Relaxed structures: Nb(110) on Al-ended LiAlO2(101) (γ-LiAlO2 structure)

The metal film is strained to fit the substrate, and the learned potential PET-MAD placed it. DFT then relaxed the substrate's upper half and the film's two nearest planes, with the rest of the film rigid.

The substrate's slab alone (24 Al, 24 Li and 48 O atoms), relaxed in r2SCAN+rVV10:
96
Lattice="0 -5.1427 0 16.1614 0 0 0 0 31.6625" pbc="T T F"
Li 1.503 -2.562 5.5
Li 9.584 -2.562 5.5
O 0.414 -3.87 6.081
O 8.495 -3.87 6.081
Li 0.271 -0.589 6.254
Li 8.352 -0.589 6.254
O 2.056 -1.148 6.477
O 10.137 -1.148 6.477
Li 2.047 -4.483 6.793
Li 10.128 -4.483 6.793
Li 5.678 -0.898 7.146
Li 13.758 -0.898 7.146
O 5.776 -4.098 7.212
O 13.856 -4.098 7.212
Al 7.399 -3.447 7.369
Al 15.48 -3.447 7.369
O 7.33 -1.665 7.586
O 15.41 -1.665 7.586
O 3.009 -3.438 7.983
O 11.09 -3.438 7.983
Al 2.741 -1.69 7.976
Al 10.822 -1.69 7.976
Al 4.511 -4.228 8.41
Al 12.592 -4.228 8.41
O 4.24 -0.852 8.418
O 12.321 -0.852 8.418
O 8.052 -4.273 8.824
O 16.133 -4.273 8.824
Al 8.032 -0.891 9.026
Al 16.112 -0.891 9.026
O 1.565 -1.52 9.306
O 9.645 -1.52 9.306
Li 1.597 -3.51 9.478
Li 9.677 -3.51 9.478
O 5.033 -3.651 9.987
O 13.114 -3.651 9.987
Li 5.18 -1.602 9.969
Li 13.261 -1.602 9.969
Li 6.842 -4.16 10.406
Li 14.923 -4.16 10.406
O 6.989 -1.081 10.438
O 15.07 -1.081 10.438
Li 2.348 -0.959 10.96
Li 10.429 -0.959 10.96
O 2.381 -4.075 11.124
O 10.461 -4.075 11.124
Al 4.003 -3.472 11.402
Al 12.084 -3.472 11.402
O 3.99 -1.72 11.628
O 12.072 -1.72 11.628
O 7.775 -3.423 11.931
O 15.854 -3.423 11.933
Al 7.569 -1.669 11.978
Al 15.65 -1.668 11.979
Al 1.169 -4.248 12.402
Al 9.25 -4.248 12.403
O 0.972 -0.86 12.439
O 9.053 -0.861 12.439
O 4.7 -4.294 12.793
O 12.783 -4.293 12.793
Al 4.705 -0.909 13.012
Al 12.787 -0.908 13.013
O 6.343 -1.498 13.231
O 14.425 -1.496 13.234
Li 6.366 -3.509 13.308
Li 14.45 -3.508 13.308
Li 1.958 -1.657 13.902
Li 10.038 -1.657 13.904
O 1.73 -3.66 13.962
O 9.812 -3.662 13.963
Li 3.499 -4.17 14.429
Li 11.58 -4.17 14.425
O 3.714 -1.076 14.467
O 11.794 -1.073 14.467
Li 7.189 -1.102 14.915
Li 15.268 -1.114 14.922
O 7.161 -3.985 14.955
O 15.241 -3.972 14.972
Al 0.706 -3.451 15.4
Al 8.782 -3.453 15.396
O 0.772 -1.701 15.574
O 8.847 -1.705 15.572
O 4.504 -3.419 15.885
O 12.575 -3.416 15.887
Al 5.869 -4.382 15.991
Al 13.94 -4.378 15.994
Al 4.287 -1.696 16.065
Al 12.359 -1.693 16.066
O 5.844 -0.899 16.3
O 13.913 -0.895 16.309
Al 1.649 -0.75 16.725
Al 9.714 -0.752 16.727
O 1.108 -4.308 16.824
O 9.161 -4.312 16.829
O 3.12 -1.319 17.259
O 11.188 -1.313 17.256

The substrate's slab alone (24 Al, 24 Li and 48 O atoms), relaxed in r2SCAN+rVV10:
96
Lattice="0 -5.1427 0 16.1614 0 0 0 0 31.6625" pbc="T T F"
Li 1.503 -2.562 5.5
Li 9.584 -2.562 5.5
O 0.414 -3.87 6.081
O 8.495 -3.87 6.081
Li 0.271 -0.589 6.254
Li 8.352 -0.589 6.254
O 2.056 -1.148 6.477
O 10.137 -1.148 6.477
Li 2.047 -4.483 6.793
Li 10.128 -4.483 6.793
Li 5.678 -0.898 7.146
Li 13.758 -0.898 7.146
O 5.776 -4.098 7.212
O 13.856 -4.098 7.212
Al 7.399 -3.447 7.369
Al 15.48 -3.447 7.369
O 7.33 -1.665 7.586
O 15.41 -1.665 7.586
O 3.009 -3.438 7.983
O 11.09 -3.438 7.983
Al 2.741 -1.69 7.976
Al 10.822 -1.69 7.976
Al 4.511 -4.228 8.41
Al 12.592 -4.228 8.41
O 4.24 -0.852 8.418
O 12.321 -0.852 8.418
O 8.052 -4.273 8.824
O 16.133 -4.273 8.824
Al 8.032 -0.891 9.026
Al 16.112 -0.891 9.026
O 1.565 -1.52 9.306
O 9.645 -1.52 9.306
Li 1.597 -3.51 9.478
Li 9.677 -3.51 9.478
O 5.033 -3.651 9.987
O 13.114 -3.651 9.987
Li 5.18 -1.602 9.969
Li 13.261 -1.602 9.969
Li 6.842 -4.16 10.406
Li 14.923 -4.16 10.406
O 6.989 -1.081 10.438
O 15.07 -1.081 10.438
Li 2.348 -0.959 10.96
Li 10.429 -0.959 10.96
O 2.381 -4.075 11.124
O 10.461 -4.075 11.124
Al 4.003 -3.472 11.402
Al 12.084 -3.472 11.402
O 3.99 -1.72 11.621
O 12.071 -1.72 11.621
O 7.775 -3.423 11.936
O 15.855 -3.423 11.936
Al 7.569 -1.664 11.98
Al 15.649 -1.664 11.98
Al 1.17 -4.252 12.404
Al 9.25 -4.252 12.404
O 0.979 -0.864 12.426
O 9.059 -0.864 12.426
O 4.697 -4.294 12.797
O 12.777 -4.294 12.797
Al 4.698 -0.911 13.009
Al 12.779 -0.911 13.009
O 6.336 -1.492 13.225
O 14.417 -1.492 13.225
Li 6.371 -3.526 13.283
Li 14.452 -3.526 13.283
Li 1.936 -1.641 13.913
Li 10.017 -1.641 13.913
O 1.721 -3.681 13.975
O 9.802 -3.681 13.975
Li 3.493 -4.178 14.426
Li 11.574 -4.178 14.426
O 3.705 -1.086 14.46
O 11.785 -1.086 14.46
O 7.117 -3.696 15.026
O 15.198 -3.696 15.026
Li 7.044 -1.596 15.017
Li 15.124 -1.596 15.017
Al 0.731 -3.441 15.426
Al 8.812 -3.441 15.426
O 0.801 -1.691 15.581
O 8.882 -1.691 15.581
O 4.474 -3.432 15.897
O 12.554 -3.432 15.897
Al 5.866 -4.376 15.96
Al 13.947 -4.376 15.96
Al 4.266 -1.702 16.061
Al 12.347 -1.702 16.061
O 5.831 -0.893 16.265
O 13.911 -0.893 16.265
Al 1.644 -0.741 16.746
Al 9.724 -0.741 16.746
O 1.067 -4.312 16.853
O 9.148 -4.312 16.853
O 3.125 -1.293 17.268
O 11.206 -1.293 17.268

The strained film alone (44 Nb atoms), relaxed in r2SCAN+rVV10:
44
Lattice="0 -5.1427 0 16.1614 0 0 0 0 31.6625" pbc="T T F"
Nb 8.118 -4.994 19.339
Nb 11.056 -4.526 19.339
Nb 13.994 -4.059 19.339
Nb 0.772 -3.591 19.339
Nb 3.71 -3.124 19.339
Nb 6.648 -2.656 19.339
Nb 9.587 -2.189 19.339
Nb 12.525 -1.721 19.339
Nb 15.464 -1.254 19.339
Nb 2.241 -0.786 19.339
Nb 5.179 -0.319 19.339
Nb 0.037 -4.991 21.616
Nb 2.975 -4.523 21.616
Nb 5.913 -4.056 21.616
Nb 8.852 -3.588 21.616
Nb 11.79 -3.121 21.616
Nb 14.729 -2.653 21.616
Nb 1.506 -2.186 21.616
Nb 4.444 -1.718 21.616
Nb 7.383 -1.251 21.616
Nb 10.321 -0.783 21.616
Nb 13.26 -0.316 21.616
Nb 8.117 -4.99 23.997
Nb 11.055 -4.522 23.997
Nb 13.993 -4.055 23.997
Nb 0.77 -3.587 23.997
Nb 3.709 -3.12 23.997
Nb 6.647 -2.652 23.997
Nb 9.586 -2.185 23.997
Nb 12.524 -1.717 23.997
Nb 15.463 -1.25 23.997
Nb 2.24 -0.782 23.997
Nb 5.178 -0.315 23.997
Nb 0.036 -4.99 26.327
Nb 2.974 -4.522 26.327
Nb 5.913 -4.055 26.327
Nb 8.851 -3.587 26.327
Nb 11.79 -3.12 26.327
Nb 14.728 -2.652 26.327
Nb 1.505 -2.185 26.327
Nb 4.444 -1.717 26.327
Nb 7.382 -1.25 26.327
Nb 10.32 -0.782 26.327
Nb 13.259 -0.315 26.327
